Relaxed surfaces of AgCaF5 (P-1)

Miller indices refer to the conventional cell with roughly a = 5.6 Å, b = 6.0 Å, c = 7.8 Å, alpha = 108.4°, beta = 97.0°, gamma = 110.5°. A slab's termination, or an adsorbate's site, needn't be the most stable one. Unless it was free, the lattice is the bulk crystal's, which may come from another functional.

A (011) slab (12 Ag, 12 Ca and 60 F atoms), relaxed in r2SCAN with the first 28 atoms held:
84
Lattice="5.6305 0 0 -2.4044 22.3184 0 0 0 25.0369" pbc="T T F"
F 0.549 7.097 11.121
F -0.653 18.257 11.121
F 2.609 9.496 11.25
F 1.406 20.655 11.25
F 0.943 1.382 11.681
F -0.259 12.541 11.681
F 3.551 1.325 12.537
Ag 2.181 2.663 12.518
F 0.81 4.001 12.5
Ca 4.871 5.639 12.543
F 3.13 6.908 12.505
Ag 1.58 8.242 12.518
F 0.029 9.576 12.532
Ca 3.919 10.845 12.493
F 2.349 12.484 12.537
Ag 0.978 13.822 12.518
F -0.392 15.16 12.5
Ca 3.669 16.798 12.543
F 1.927 18.068 12.505
Ag 0.377 19.401 12.518
F -1.173 20.735 12.532
Ca 2.716 22.005 12.493
F 3.418 3.944 13.356
F 2.216 15.103 13.356
F 0.55 6.989 13.787
F -0.652 18.148 13.787
F 2.61 9.387 13.916
F 1.407 20.546 13.916
F 2.502 2.78 7.641
F 4.675 5.338 7.578
F 1.3 13.939 7.641
F 3.473 16.497 7.578
F 1.689 8.385 8.219
F 0.487 19.544 8.219
F 5.152 2.699 8.838
Ag 3.618 4.073 8.814
F 4.35 8.342 8.798
F 1.59 11.011 8.844
F 3.95 13.858 8.838
Ag 2.416 15.232 8.814
F 3.148 19.501 8.798
F 0.388 22.171 8.844
F 2.069 5.415 8.889
Ca 0.269 6.614 8.923
Ag 2.963 9.662 8.871
F 0.867 16.574 8.889
Ca -0.933 17.773 8.923
Ag 1.761 20.821 8.871
Ca 1.32 1.574 9.12
Ca 0.118 12.733 9.12
F 4.24 10.955 9.584
F 3.037 22.114 9.584
F 2.655 2.92 10.258
F 4.645 5.214 10.3
F 1.452 14.08 10.259
F 3.443 16.373 10.3
F 5.346 0.112 14.737
F 4.144 11.271 14.737
F 1.707 2.405 14.778
F 0.504 13.564 14.778
F 4.55 5.53 15.453
F 3.348 16.689 15.453
Ca 3.041 3.752 15.917
Ca 1.839 14.911 15.917
Ca 2.89 9.871 16.114
F 1.09 11.069 16.148
Ca 1.688 21.03 16.114
F -0.113 22.229 16.148
Ag 0.743 1.252 16.223
F 4.839 2.626 16.199
F 1.569 5.473 16.193
Ag 0.196 6.822 16.166
F 4.439 8.142 16.239
Ag -0.459 12.412 16.223
F 3.637 13.786 16.199
F 0.366 16.632 16.193
Ag -1.006 17.982 16.166
F 3.237 19.302 16.239
F 1.47 8.099 16.818
F 0.268 19.259 16.818
F 1.859 2.545 17.396
F 0.657 13.704 17.396
F 4.114 11.147 17.459
F 2.912 22.306 17.459

A (011) slab (12 Ag, 12 Ca and 60 F atoms, net moment 0.3 μB), relaxed in r2SCAN with the first 28 atoms held:
84
Lattice="5.6305 0 0 -2.4044 22.3184 0 0 0 26.6673" pbc="T T F"
F 2.575 2.976 11.936
F 1.373 14.136 11.936
F 4.634 5.375 12.065
F 3.432 16.534 12.065
F 1.767 8.42 12.496
F 0.564 19.579 12.496
F 5.155 2.787 13.32
Ag 3.605 4.121 13.334
F 2.055 5.455 13.347
Ca 0.314 6.724 13.309
Ag 3.004 9.701 13.334
F 1.634 11.039 13.315
F 3.953 13.947 13.32
Ag 2.403 15.28 13.334
F 0.853 16.614 13.347
Ca -0.889 17.883 13.309
Ag 1.802 20.86 13.334
F 0.431 22.198 13.315
Ca 1.266 1.518 13.359
F 4.374 8.363 13.352
Ca 0.064 12.677 13.359
F 3.172 19.522 13.352
F 4.241 10.982 14.172
F 3.039 22.141 14.172
F 2.576 2.868 14.602
F 1.374 14.027 14.602
F 4.635 5.266 14.731
F 3.433 16.425 14.731
F 0.89 1.053 8.419
F 2.93 9.424 8.36
F -0.313 12.214 8.419
F 1.726 20.582 8.359
F 3.552 4.097 9.072
F 2.35 15.257 9.072
F 3.987 1.151 9.46
Ag 4.227 11.026 9.516
F 2.784 12.309 9.461
Ag 3.024 22.186 9.517
F 0.595 4.133 9.552
F 0.047 9.756 9.636
F -0.607 15.293 9.552
F -1.158 20.913 9.637
Ag 4.801 5.425 9.68
F 3.382 6.72 9.742
Ag 3.599 16.584 9.68
F 2.18 17.879 9.743
Ca 2.123 2.404 9.814
Ca 0.921 13.564 9.814
Ca 1.909 8.496 9.914
Ca 0.706 19.655 9.913
F 0.429 6.779 10.31
F -0.773 17.938 10.31
F 3.264 10.019 10.931
F 2.059 21.179 10.93
F 1.007 1.109 11.218
F -0.196 12.269 11.218
F 0.573 7.133 15.45
F -0.629 18.292 15.45
F 2.746 9.381 15.737
F 1.542 20.542 15.736
F 1.151 1.463 16.357
F -0.051 12.622 16.357
Ca 4.1 10.906 16.754
Ca 2.896 22.065 16.753
F 3.828 1.522 16.925
Ca -0.544 5.838 16.853
F 2.626 12.681 16.924
Ca -1.746 16.997 16.854
Ag 2.409 2.818 16.987
F 0.333 9.647 17.03
Ag 1.207 13.977 16.987
F -0.872 20.805 17.031
F 0.985 4.109 17.115
F -0.217 15.268 17.115
F 3.223 7.091 17.207
Ag 1.781 8.375 17.151
F 2.022 18.252 17.206
Ag 0.579 19.534 17.151
F 3.658 4.145 17.595
F 2.456 15.304 17.595
F 0.69 7.189 18.248
F -0.512 18.346 18.248
F 3.08 9.978 18.309
F 1.876 21.137 18.307

A (-113) slab (20 Ag, 20 Ca and 100 F atoms), relaxed in r2SCAN with the first 28 atoms held:
140
Lattice="13.1175 0 0 6.3974 16.7282 0 0 0 23.929" pbc="T T F"
F 4.711 8.255 11.646
F 11.27 8.255 11.646
F 2.235 0 11.684
F 8.793 0 11.684
Ca 6.954 12.469 11.844
Ca 13.512 12.469 11.844
F 9.207 12.567 11.848
F 15.765 12.567 11.848
F 6.773 10.323 11.931
F 13.332 10.323 11.931
F 6.763 14.73 11.904
F 13.322 14.73 11.904
F 6.77 1.827 12.025
F 13.328 1.827 12.025
F 6.76 6.234 11.998
F 13.319 6.234 11.998
Ag 6.766 8.279 11.965
Ag 13.325 8.279 11.965
Ag 6.686 16.643 11.965
Ag 13.245 16.643 11.965
F 4.326 3.991 12.081
F 10.885 3.991 12.081
Ca 6.579 4.088 12.085
Ca 13.138 4.088 12.085
F 11.298 16.557 12.245
F 17.857 16.557 12.245
F 8.822 8.302 12.284
F 15.38 8.302 12.284
F 4.86 0.011 7.381
F 11.42 0.011 7.381
F 6.787 1.985 7.628
F 13.346 1.986 7.628
F 8.495 8.411 7.62
F 15.054 8.41 7.62
F 6.55 14.715 7.569
F 13.107 14.714 7.568
F 6.479 10.283 7.733
F 13.037 10.282 7.733
Ag 6.565 16.717 7.725
Ag 13.123 16.716 7.725
F 6.709 6.357 7.76
F 13.269 6.355 7.76
Ag 6.606 8.32 7.846
Ag 13.165 8.319 7.846
F 2.745 4.232 7.92
F 9.299 4.233 7.913
F 10.526 12.461 7.892
F 17.085 12.462 7.892
Ca 6.147 12.549 8.117
Ca 12.706 12.548 8.117
Ca 7.18 4.135 8.243
Ca 13.74 4.135 8.245
F 4.719 8.217 8.191
F 11.278 8.215 8.191
F 8.435 16.713 8.162
F 14.994 16.711 8.162
F 7.785 12.474 9.589
F 14.343 12.475 9.589
F 3.707 2.215 9.804
F 10.264 2.216 9.799
F 5.647 4.235 9.838
F 12.202 4.234 9.835
F 9.824 14.526 9.796
F 16.385 14.526 9.797
Ca 10.111 16.679 9.805
F 12.271 16.668 9.833
Ca 16.669 16.679 9.804
F 18.829 16.67 9.833
Ag 3.579 4.124 9.936
Ag 10.137 4.124 9.932
F 9.86 10.463 9.913
F 16.418 10.463 9.912
Ag 9.84 12.497 9.854
Ag 16.398 12.497 9.855
F 7.459 8.187 10.033
F 14.018 8.188 10.033
Ca 9.724 8.294 9.967
Ca 16.282 8.294 9.967
F 3.428 6.032 10.063
F 9.988 6.032 10.062
F 5.329 12.55 10.221
F 11.887 12.551 10.221
F 1.52 3.951 10.329
F 8.081 3.951 10.327
F 5.452 12.606 13.602
F 12.013 12.607 13.6
F 1.646 4.007 13.708
F 8.204 4.007 13.708
F 6.074 8.37 13.896
F 12.632 8.369 13.897
F 10.105 10.525 13.866
F 16.663 10.526 13.867
F 3.673 6.094 14.016
F 10.232 6.094 14.017
Ca 3.809 8.263 13.962
Ca 10.368 8.263 13.962
Ag 9.954 12.433 13.993
Ag 16.514 12.433 13.997
F 3.709 2.031 14.133
F 10.265 2.031 14.132
Ag 3.693 4.06 14.075
Ag 10.252 4.06 14.074
F 7.886 12.322 14.091
F 14.448 12.323 14.094
F 9.826 14.342 14.125
F 16.387 14.341 14.13
F 7.66 16.617 14.096
Ca 9.819 16.607 14.124
F 14.219 16.615 14.096
Ca 16.379 16.606 14.125
F 5.748 4.083 14.34
F 12.307 4.082 14.34
F 8.814 8.341 15.738
F 15.372 8.342 15.738
Ca 6.352 12.422 15.686
Ca 12.91 12.422 15.684
Ca 7.386 4.008 15.812
Ca 13.944 4.009 15.812
F 11.495 16.572 15.767
F 18.054 16.574 15.767
F 3.007 4.096 16.037
F 9.566 4.095 16.037
F 10.788 12.325 16.009
F 17.352 12.324 16.016
Ag 6.927 8.237 16.083
Ag 13.485 8.238 16.083
F 7.054 6.274 16.196
F 13.613 6.275 16.196
F 6.824 10.201 16.17
F 13.382 10.202 16.169
Ag 6.808 16.569 16.204
Ag 13.366 16.568 16.204
F 5.038 8.146 16.309
F 11.596 8.147 16.309
F 6.746 14.572 16.301
F 13.305 14.571 16.301
F 6.983 1.842 16.36
F 13.543 1.843 16.361
F 8.673 16.546 16.548
F 15.231 16.546 16.548

A (10-2) slab (16 Ag, 16 Ca and 80 F atoms, net moment 0.2 μB), relaxed in r2SCAN with the first 46 atoms held:
112
Lattice="11.6831 0 0 5.3304 11.4526 0 0 0 28.5844" pbc="T T F"
Ca 2.879 2.964 12.063
Ca 8.721 2.964 12.063
F 4.355 1.403 12.242
F 10.196 1.403 12.242
F 6.994 4.43 12.201
F 12.835 4.43 12.201
Ag 0 0 12.284
Ag 5.842 0 12.284
Ag 5.586 5.726 12.284
Ag 11.428 5.726 12.284
F 6.817 10.049 12.326
F 12.659 10.049 12.326
F 4.178 7.022 12.367
F 10.02 7.022 12.367
Ca 8.293 8.488 12.504
Ca 14.134 8.488 12.504
F 9.858 10.047 13.073
F 15.699 10.047 13.073
F 4.593 4.571 13.531
F 10.435 4.571 13.531
F 7.026 7.029 13.667
F 12.867 7.029 13.667
F 0.257 0.375 14.292
F 6.098 0.375 14.292
F 2.689 2.833 14.428
F 8.531 2.833 14.428
F 8.597 8.809 14.885
F 14.439 8.809 14.885
Ca 10.162 10.368 15.454
Ca 16.003 10.368 15.454
F 3.105 0.382 15.592
F 8.946 0.382 15.592
F 5.796 8.807 15.633
F 11.637 8.807 15.633
Ag 1.697 1.678 15.675
Ag 7.538 1.678 15.675
F 2.928 6.001 15.717
F 8.77 6.001 15.717
Ag 7.283 7.404 15.675
Ag 13.124 7.404 15.675
F 6.13 2.974 15.758
F 11.972 2.974 15.758
Ca 4.404 4.44 15.896
Ca 10.245 4.44 15.896
F 5.968 5.999 16.465
F 11.81 5.999 16.465
F 14.21 8.547 7.577
F 10.786 11.162 7.724
F 16.675 11.227 7.722
F 5.367 5.4 8.255
F 11.234 5.481 8.312
F 8.48 5.532 8.393
F 2.601 5.434 8.526
Ag 9.864 4.157 8.639
F 5.27 8.521 8.624
F 11.069 8.498 8.595
F 8.065 11.118 8.637
F 5.356 2.664 8.654
F 11.223 2.762 8.695
Ag 3.981 4.059 8.667
Ag 9.604 9.845 8.654
Ag 15.451 9.824 8.736
F 13.98 11.143 8.841
Ca 6.828 6.986 8.919
Ca 12.941 7.265 8.881
F 8.479 2.811 9.006
Ca 0.963 0.987 9.076
Ca 6.834 0.987 9.092
F 2.611 2.714 9.156
F 8.402 8.51 9.629
F 14.344 8.531 10.209
F 10.862 11.049 10.297
F 16.614 10.967 10.293
F 9.851 4.395 10.948
F 4.11 4.355 10.965
F 6.687 6.938 11.106
F 12.456 6.894 11.081
F 1.321 1.395 11.326
F 7.175 1.429 11.337
F 6.513 0.488 16.812
F 0.689 0.501 16.852
F 3.226 2.991 16.933
F 8.955 2.947 17.134
F 7.502 7.804 17.687
F 13.354 7.797 17.687
F 10.096 10.32 17.681
F 15.955 10.318 17.685
F 10.419 4.782 18.277
F 4.466 4.667 18.732
Ca 6.146 6.356 18.769
Ca 11.965 6.36 18.75
F 7.558 4.573 18.895
Ca 0.168 0.088 19.012
Ca 6.013 0.095 19.004
Ag 9.014 3.237 19.054
F 13.413 4.564 19.142
F 10.501 1.946 19.178
Ag 3.147 3.245 19.207
F 7.589 1.661 19.295
F 4.566 1.952 19.393
F 1.848 1.853 19.58
F 4.448 7.689 19.772
F 10.269 7.71 19.788
Ag 8.748 8.903 19.93
Ag 14.599 8.875 19.927
F 13.067 10.042 19.943
F 7.228 10.099 19.927
F 13.428 7.348 20.186
F 7.559 7.387 20.186
F 9.923 10.384 20.334
F 15.77 10.367 20.325
F 9.135 3.579 20.886

A (001) slab (8 Ag, 8 Ca and 40 F atoms, net moment 2 μB), relaxed in r2SCAN with the first 24 atoms held:
56
Lattice="5.6305 0 0 1.5795 10.9583 0 0 0 29.7737" pbc="T T F"
F 5.618 4.842 12.072
F 3.592 10.321 12.072
F 2.595 5.363 12.753
F 6.2 10.842 12.753
Ag 1.357 3.847 12.967
Ag 4.962 9.326 12.967
F 5.751 2.332 13.181
F 3.725 7.811 13.181
F 2.728 2.853 13.863
F 6.333 8.332 13.863
Ca 4.298 1.592 14.91
F 0.962 5.236 14.864
Ca 2.272 7.071 14.91
F 4.567 10.715 14.864
F 0.408 0.663 15.775
F 4.013 6.142 15.775
F 4.533 3.348 16.347
F 2.508 8.827 16.347
Ag 5.563 5.13 16.644
Ag 3.538 10.609 16.644
F 2.989 1.433 16.941
F 6.594 6.912 16.941
F 1.483 4.118 17.513
F 5.088 9.597 17.513
F 5.911 9.097 7.955
F 2.16 3.772 8.126
F 2.064 1 8.29
F 3.088 7.916 8.467
Ca 4.162 9.839 8.988
Ag 3.094 2.464 9.075
F 5.884 6.293 9.204
Ag 1.27 8.057 9.434
F 4.13 3.873 9.918
F 2.102 10.007 9.899
F 4.061 0.967 9.964
F 5.109 8.407 10.575
Ca 4.214 6.034 10.724
F 2.306 7.141 10.923
F 1.691 2.406 10.988
Ca 0.323 0.841 11.258
Ca 1.31 8.562 18.261
Ca 3.211 3.352 18.446
F 4.558 5.164 18.419
F 2.713 10.38 18.62
F 5.145 2.491 19.203
F 3.112 7.71 19.409
F 2.031 1.953 19.962
F 2.473 4.932 20.036
F 6.012 8.402 20.157
Ag 0.31 1.181 20.32
Ca 4.262 9.597 20.334
F 4.223 0.344 20.578
Ag 3.156 6.467 20.964
F 2.72 10.838 21.454
F 3.729 8.045 21.914
F 3.295 5.405 22.49
